Relaxed surfaces of NdThPd6 (P4/mmm)

Miller indices refer to the conventional cell with roughly a = 4.2 Å, c = 8.4 Å. A slab's termination, or an adsorbate's site, needn't be the most stable one. Unless it was free, the lattice is the bulk crystal's, which may come from another functional.

A (112) slab (4 Nd, 24 Pd and 4 Th atoms), relaxed in r2SCAN:
32
Lattice="5.9067 0 0 0 10.226 0 0 0 22.89" pbc="T T F"
Nd 0 6.809 7.741
Th 2.953 1.734 7.796
Pd 0 1.699 7.905
Pd 1.481 4.17 7.91
Pd 4.426 4.17 7.91
Pd 2.953 6.855 7.937
Pd 1.517 9.428 7.923
Pd 4.389 9.428 7.923
Pd 1.497 2.51 10.243
Pd 4.41 2.51 10.243
Pd 0 5.135 10.206
Nd 2.953 5.102 10.227
Pd 1.456 7.68 10.241
Pd 4.451 7.68 10.241
Th 0 10.223 10.21
Pd 2.953 0.019 10.263
Pd 1.497 0.831 12.649
Pd 4.41 0.831 12.649
Pd 1.456 6.001 12.647
Pd 4.45 6.001 12.647
Pd 0 8.492 12.627
Nd 0 3.408 12.663
Pd 2.953 3.376 12.684
Th 2.953 8.514 12.68
Pd 0 1.656 14.953
Pd 1.473 4.341 14.98
Pd 4.434 4.341 14.98
Pd 2.953 6.812 14.985
Pd 1.436 9.309 14.967
Pd 4.471 9.309 14.967
Nd 2.953 1.702 15.149
Th 0 6.777 15.094

A (112) slab with O added as an adsorbate (8 Nd, 1 O, 48 Pd and 8 Th atoms), relaxed in r2SCAN with the first 32 atoms held:
65
Lattice="5.9067 10.226 0 -5.9067 10.226 0 0 0 22.89" pbc="T T F"
Nd 0 6.809 6.491
Th -2.953 11.96 6.546
Th 2.953 11.96 6.546
Nd 0 17.035 6.491
Pd 0 1.699 6.655
Pd -1.481 4.17 6.66
Pd 1.481 4.17 6.66
Pd -2.953 6.855 6.687
Pd 2.953 6.855 6.687
Pd -4.389 9.428 6.673
Pd -1.517 9.428 6.673
Pd 1.517 9.428 6.673
Pd 4.389 9.428 6.673
Pd 0 11.925 6.655
Pd -1.481 14.396 6.66
Pd 1.481 14.396 6.66
Pd 0 5.135 8.956
Pd -1.456 7.68 8.991
Pd 1.456 7.68 8.991
Pd -2.953 10.245 9.013
Th 0 10.223 8.96
Pd 2.953 10.245 9.013
Pd -4.41 12.736 8.993
Pd -1.497 12.736 8.993
Pd 1.497 12.736 8.993
Pd 4.41 12.736 8.993
Nd -2.953 15.328 8.977
Nd 2.953 15.328 8.977
Pd 0 15.361 8.956
Pd -1.456 17.906 8.991
Pd 1.456 17.906 8.991
Th 0 20.449 8.96
Nd 0.005 3.42 11.404
Pd -1.46 6.001 11.404
Pd 1.464 6.013 11.421
Th -2.94 8.508 11.423
Pd 0.007 8.492 11.389
Th 2.951 8.511 11.429
Pd 1.507 11.049 11.418
Pd -4.407 11.057 11.395
Pd -1.498 11.061 11.383
Pd 4.413 11.071 11.389
Pd -2.947 13.593 11.411
Nd 0.006 13.636 11.397
Pd 2.953 13.603 11.419
Pd -1.467 16.231 11.422
Pd 1.448 16.225 11.391
Pd 0.012 18.713 11.369
Pd 0.012 1.675 13.694
Pd -1.519 4.291 13.717
Pd 1.514 4.285 13.688
Pd -3.009 6.794 13.731
Pd -4.445 9.321 13.71
Pd -1.462 9.349 13.681
Pd 1.5 9.434 13.702
Pd 4.551 9.372 13.653
Pd -0.009 11.907 13.682
Pd -1.453 14.522 13.715
Pd 1.463 14.554 13.726
Pd 3.113 6.798 13.761
Nd -2.945 11.932 13.898
Nd 2.952 11.952 13.906
Th 0.013 16.995 13.863
Th -0.027 6.754 14.051
O 1.463 7.618 15.104

A (112) slab with O added as an adsorbate (8 Nd, 1 O, 48 Pd and 8 Th atoms), relaxed in r2SCAN with the first 32 atoms held:
65
Lattice="5.9067 10.226 0 -5.9067 10.226 0 0 0 22.89" pbc="T T F"
Nd 0 6.809 6.491
Th -2.953 11.96 6.546
Th 2.953 11.96 6.546
Nd 0 17.035 6.491
Pd 0 1.699 6.655
Pd -1.481 4.17 6.66
Pd 1.481 4.17 6.66
Pd -2.953 6.855 6.687
Pd 2.953 6.855 6.687
Pd -4.389 9.428 6.673
Pd -1.517 9.428 6.673
Pd 1.517 9.428 6.673
Pd 4.389 9.428 6.673
Pd 0 11.925 6.655
Pd -1.481 14.396 6.66
Pd 1.481 14.396 6.66
Pd 0 5.135 8.956
Pd -1.456 7.68 8.991
Pd 1.456 7.68 8.991
Pd -2.953 10.245 9.013
Th 0 10.223 8.96
Pd 2.953 10.245 9.013
Pd -4.41 12.736 8.993
Pd -1.497 12.736 8.993
Pd 1.497 12.736 8.993
Pd 4.41 12.736 8.993
Nd -2.953 15.328 8.977
Nd 2.953 15.328 8.977
Pd 0 15.361 8.956
Pd -1.456 17.906 8.991
Pd 1.456 17.906 8.991
Th 0 20.449 8.96
Nd 0.02 3.422 11.428
Pd -1.457 6.008 11.412
Pd 1.454 6.012 11.416
Th -2.943 8.507 11.427
Pd -0.002 8.493 11.385
Th 2.951 8.494 11.439
Pd -4.408 11.048 11.398
Pd -1.495 11.057 11.388
Pd 1.506 11.063 11.384
Pd 4.408 11.061 11.395
Pd -2.954 13.574 11.416
Nd 0.009 13.633 11.382
Pd 2.958 13.597 11.415
Pd -1.447 16.234 11.398
Pd 1.45 16.231 11.391
Pd 0.006 18.723 11.377
Pd -0.01 1.638 13.682
Pd -1.546 4.3 13.689
Pd 1.662 4.251 13.713
Pd -3.006 6.813 13.733
Pd -4.475 9.32 13.712
Pd 4.485 9.344 13.688
Pd -1.467 9.364 13.705
Pd 1.438 9.407 13.666
Pd 0.008 11.901 13.686
Pd -1.389 14.499 13.699
Pd 1.479 14.552 13.713
Pd 3.125 6.717 13.761
Nd -2.951 11.945 13.92
Nd 2.947 11.953 13.901
Th 0.001 16.994 13.869
Th -0.013 6.8 14.064
O 1.442 6.065 15.214

A (112) slab with OH added as an adsorbate (1 H, 8 Nd, 1 O, 48 Pd and 8 Th atoms), relaxed in r2SCAN with the first 32 atoms held:
66
Lattice="5.9067 10.226 0 -5.9067 10.226 0 0 0 22.89" pbc="T T F"
Nd 0 6.809 6.491
Th -2.953 11.96 6.546
Th 2.953 11.96 6.546
Nd 0 17.035 6.491
Pd 0 1.699 6.655
Pd -1.481 4.17 6.66
Pd 1.481 4.17 6.66
Pd -2.953 6.855 6.687
Pd 2.953 6.855 6.687
Pd -4.389 9.428 6.673
Pd -1.517 9.428 6.673
Pd 1.517 9.428 6.673
Pd 4.389 9.428 6.673
Pd 0 11.925 6.655
Pd -1.481 14.396 6.66
Pd 1.481 14.396 6.66
Pd 0 5.135 8.956
Pd -1.456 7.68 8.991
Pd 1.456 7.68 8.991
Pd -2.953 10.245 9.013
Th 0 10.223 8.96
Pd 2.953 10.245 9.013
Pd -4.41 12.736 8.993
Pd -1.497 12.736 8.993
Pd 1.497 12.736 8.993
Pd 4.41 12.736 8.993
Nd -2.953 15.328 8.977
Nd 2.953 15.328 8.977
Pd 0 15.361 8.956
Pd -1.456 17.906 8.991
Pd 1.456 17.906 8.991
Th 0 20.449 8.96
Nd 0 3.423 11.408
Pd -1.452 6.008 11.409
Pd 1.452 6.008 11.409
Th -2.937 8.502 11.424
Pd 0 8.49 11.381
Th 2.937 8.502 11.424
Pd -4.408 11.055 11.397
Pd -1.499 11.062 11.395
Pd 1.499 11.062 11.395
Pd 4.408 11.055 11.397
Pd -2.949 13.598 11.428
Nd 0 13.632 11.404
Pd 2.949 13.598 11.428
Pd -1.451 16.222 11.393
Pd 1.451 16.222 11.393
Pd 0 18.718 11.374
Pd 0 1.646 13.684
Pd -1.5 4.316 13.7
Pd 1.501 4.316 13.7
Pd -2.981 6.8 13.714
Pd 2.981 6.8 13.714
Pd -4.475 9.316 13.701
Pd -1.446 9.337 13.691
Pd 1.446 9.337 13.691
Pd 4.475 9.316 13.701
Pd 0 11.896 13.695
Pd -1.463 14.556 13.724
Pd 1.463 14.556 13.724
Th 0 17.002 13.836
Nd -2.95 11.932 13.895
Nd 2.95 11.932 13.895
Th 0 6.781 14.183
O 0.002 6.754 16.281
H 0.005 6.794 17.237

A (112) slab with H added as an adsorbate (1 H, 8 Nd, 48 Pd and 8 Th atoms), relaxed in r2SCAN with the first 32 atoms held:
65
Lattice="5.9067 10.226 0 -5.9067 10.226 0 0 0 22.89" pbc="T T F"
Nd 0 6.809 6.491
Th -2.953 11.96 6.546
Th 2.953 11.96 6.546
Nd 0 17.035 6.491
Pd 0 1.699 6.655
Pd -1.481 4.17 6.66
Pd 1.481 4.17 6.66
Pd -2.953 6.855 6.687
Pd 2.953 6.855 6.687
Pd -4.389 9.428 6.673
Pd -1.517 9.428 6.673
Pd 1.517 9.428 6.673
Pd 4.389 9.428 6.673
Pd 0 11.925 6.655
Pd -1.481 14.396 6.66
Pd 1.481 14.396 6.66
Pd 0 5.135 8.956
Pd -1.456 7.68 8.991
Pd 1.456 7.68 8.991
Pd -2.953 10.245 9.013
Th 0 10.223 8.96
Pd 2.953 10.245 9.013
Pd -4.41 12.736 8.993
Pd -1.497 12.736 8.993
Pd 1.497 12.736 8.993
Pd 4.41 12.736 8.993
Nd -2.953 15.328 8.977
Nd 2.953 15.328 8.977
Pd 0 15.361 8.956
Pd -1.456 17.906 8.991
Pd 1.456 17.906 8.991
Th 0 20.449 8.96
Nd 0 3.408 11.407
Pd -1.454 5.992 11.409
Pd 1.454 5.992 11.409
Th -2.957 8.51 11.427
Pd 0 8.497 11.372
Th 2.957 8.51 11.427
Pd -4.412 11.06 11.404
Pd -1.496 11.056 11.394
Pd 1.496 11.056 11.394
Pd 4.412 11.06 11.404
Pd -2.957 13.603 11.435
Nd 0 13.635 11.411
Pd 2.957 13.603 11.435
Pd -1.454 16.226 11.395
Pd 1.454 16.226 11.395
Pd 0 18.719 11.377
Pd 0 1.673 13.738
Pd -2.943 6.804 13.735
Pd 2.943 6.804 13.735
Pd -4.466 9.31 13.713
Pd -1.442 9.315 13.721
Pd 1.442 9.315 13.721
Pd 4.466 9.31 13.713
Pd 0 11.89 13.705
Pd -1.473 14.565 13.728
Pd 1.473 14.565 13.728
Pd -1.458 4.32 13.77
Pd 1.458 4.32 13.77
Th 0 6.825 13.827
Th 0 17.003 13.838
Nd -2.928 11.922 13.879
Nd 2.928 11.922 13.879
H 0 3.349 14.474

A (112) slab with H added as an adsorbate (1 H, 8 Nd, 48 Pd and 8 Th atoms), relaxed in r2SCAN with the first 32 atoms held:
65
Lattice="5.9067 10.226 0 -5.9067 10.226 0 0 0 22.89" pbc="T T F"
Nd 0 6.809 6.491
Th -2.953 11.96 6.546
Th 2.953 11.96 6.546
Nd 0 17.035 6.491
Pd 0 1.699 6.655
Pd -1.481 4.17 6.66
Pd 1.481 4.17 6.66
Pd -2.953 6.855 6.687
Pd 2.953 6.855 6.687
Pd -4.389 9.428 6.673
Pd -1.517 9.428 6.673
Pd 1.517 9.428 6.673
Pd 4.389 9.428 6.673
Pd 0 11.925 6.655
Pd -1.481 14.396 6.66
Pd 1.481 14.396 6.66
Pd 0 5.135 8.956
Pd -1.456 7.68 8.991
Pd 1.456 7.68 8.991
Pd -2.953 10.245 9.013
Th 0 10.223 8.96
Pd 2.953 10.245 9.013
Pd -4.41 12.736 8.993
Pd -1.497 12.736 8.993
Pd 1.497 12.736 8.993
Pd 4.41 12.736 8.993
Nd -2.953 15.328 8.977
Nd 2.953 15.328 8.977
Pd 0 15.361 8.956
Pd -1.456 17.906 8.991
Pd 1.456 17.906 8.991
Th 0 20.449 8.96
Nd 0.003 3.407 11.414
Pd -1.456 5.999 11.392
Pd 1.465 6.005 11.41
Th -2.953 8.52 11.431
Pd 0.008 8.495 11.392
Th 2.953 8.513 11.408
Pd 1.498 11.049 11.407
Pd 4.409 11.049 11.407
Pd -4.409 11.057 11.4
Pd -1.498 11.057 11.4
Pd -2.953 13.597 11.432
Nd -0.003 13.633 11.414
Pd 2.953 13.599 11.425
Pd -1.465 16.231 11.41
Pd 1.456 16.225 11.392
Pd -0.008 18.721 11.392
Pd -0.002 1.661 13.705
Pd -1.474 4.33 13.738
Pd 1.475 4.351 13.738
Pd -2.953 6.811 13.744
Pd -4.475 9.304 13.722
Pd -1.431 9.304 13.722
Pd 0.002 11.887 13.705
Pd -1.475 14.577 13.738
Pd 1.474 14.556 13.738
Th -0.034 6.751 13.83
Pd 2.953 6.833 13.779
Pd 1.452 9.31 13.754
Pd 4.455 9.31 13.754
Th 0.034 16.977 13.83
Nd -2.953 11.927 13.896
Nd 2.953 11.955 13.881
H 2.953 8.59 14.58

A (112) slab with CO added as an adsorbate (1 C, 8 Nd, 1 O, 48 Pd and 8 Th atoms), relaxed in r2SCAN with the first 32 atoms held:
66
Lattice="5.9067 10.226 0 -5.9067 10.226 0 0 0 22.89" pbc="T T F"
Nd 0 6.809 6.491
Th -2.953 11.96 6.546
Th 2.953 11.96 6.546
Nd 0 17.035 6.491
Pd 0 1.699 6.655
Pd -1.481 4.17 6.66
Pd 1.481 4.17 6.66
Pd -2.953 6.855 6.687
Pd 2.953 6.855 6.687
Pd -4.389 9.428 6.673
Pd -1.517 9.428 6.673
Pd 1.517 9.428 6.673
Pd 4.389 9.428 6.673
Pd 0 11.925 6.655
Pd -1.481 14.396 6.66
Pd 1.481 14.396 6.66
Pd 0 5.135 8.956
Pd -1.456 7.68 8.991
Pd 1.456 7.68 8.991
Pd -2.953 10.245 9.013
Th 0 10.223 8.96
Pd 2.953 10.245 9.013
Pd -4.41 12.736 8.993
Pd -1.497 12.736 8.993
Pd 1.497 12.736 8.993
Pd 4.41 12.736 8.993
Nd -2.953 15.328 8.977
Nd 2.953 15.328 8.977
Pd 0 15.361 8.956
Pd -1.456 17.906 8.991
Pd 1.456 17.906 8.991
Th 0 20.449 8.96
Nd 0 3.409 11.37
Pd -1.447 5.988 11.424
Pd 1.448 5.988 11.424
Th -2.962 8.508 11.426
Pd 0 8.498 11.371
Th 2.962 8.508 11.426
Pd -4.41 11.065 11.417
Pd -1.495 11.056 11.393
Pd 1.496 11.056 11.393
Pd 4.41 11.065 11.417
Pd -2.96 13.598 11.444
Nd 0 13.64 11.409
Pd 2.961 13.599 11.444
Pd -1.455 16.227 11.399
Pd 1.456 16.227 11.399
Pd 0 18.719 11.381
Pd -2.926 6.798 13.748
Pd 2.927 6.799 13.748
Pd -4.46 9.31 13.723
Pd -1.447 9.318 13.731
Pd 1.448 9.318 13.731
Pd 4.46 9.31 13.723
Pd 0.001 11.897 13.711
Pd -1.475 14.562 13.737
Pd 1.476 14.562 13.737
Pd 0.001 1.69 13.752
Pd -1.449 4.281 13.779
Pd 1.452 4.281 13.779
Th 0 6.888 13.828
Th 0 17.002 13.845
Nd -2.879 11.901 13.892
Nd 2.88 11.901 13.891
C 0.001 3.351 15.019
O 0.001 3.327 16.205

A (112) slab with CO added as an adsorbate (1 C, 8 Nd, 1 O, 48 Pd and 8 Th atoms), relaxed in r2SCAN with the first 32 atoms held:
66
Lattice="5.9067 10.226 0 -5.9067 10.226 0 0 0 22.89" pbc="T T F"
Nd 0 6.809 6.491
Th -2.953 11.96 6.546
Th 2.953 11.96 6.546
Nd 0 17.035 6.491
Pd 0 1.699 6.655
Pd -1.481 4.17 6.66
Pd 1.481 4.17 6.66
Pd -2.953 6.855 6.687
Pd 2.953 6.855 6.687
Pd -4.389 9.428 6.673
Pd -1.517 9.428 6.673
Pd 1.517 9.428 6.673
Pd 4.389 9.428 6.673
Pd 0 11.925 6.655
Pd -1.481 14.396 6.66
Pd 1.481 14.396 6.66
Pd 0 5.135 8.956
Pd -1.456 7.68 8.991
Pd 1.456 7.68 8.991
Pd -2.953 10.245 9.013
Th 0 10.223 8.96
Pd 2.953 10.245 9.013
Pd -4.41 12.736 8.993
Pd -1.497 12.736 8.993
Pd 1.497 12.736 8.993
Pd 4.41 12.736 8.993
Nd -2.953 15.328 8.977
Nd 2.953 15.328 8.977
Pd 0 15.361 8.956
Pd -1.456 17.906 8.991
Pd 1.456 17.906 8.991
Th 0 20.449 8.96
Nd 0.007 3.405 11.41
Pd -1.457 5.999 11.389
Pd 1.467 6.012 11.421
Th -2.954 8.527 11.428
Pd 0.015 8.494 11.406
Th 2.953 8.512 11.363
Pd 1.502 11.047 11.416
Pd 4.403 11.047 11.416
Pd -4.409 11.056 11.403
Pd -1.498 11.056 11.403
Pd -2.954 13.598 11.433
Nd -0.008 13.631 11.41
Pd 2.953 13.6 11.421
Pd -1.468 16.238 11.421
Pd 1.456 16.225 11.389
Pd -0.016 18.72 11.406
Pd -0.007 1.666 13.712
Pd -1.471 4.321 13.74
Pd 1.473 4.364 13.748
Pd -4.483 9.295 13.733
Pd -1.425 9.295 13.733
Pd 0.005 11.892 13.712
Pd 1.469 14.547 13.74
Pd -1.474 14.59 13.747
Th -0.079 6.722 13.833
Pd -2.954 6.815 13.75
Pd 2.953 6.852 13.798
Pd 1.473 9.329 13.77
Pd 4.432 9.329 13.771
Th 0.078 16.948 13.833
Nd -2.954 11.929 13.9
Nd 2.953 12.007 13.892
C 2.953 8.568 15.07
O 2.952 8.588 16.254
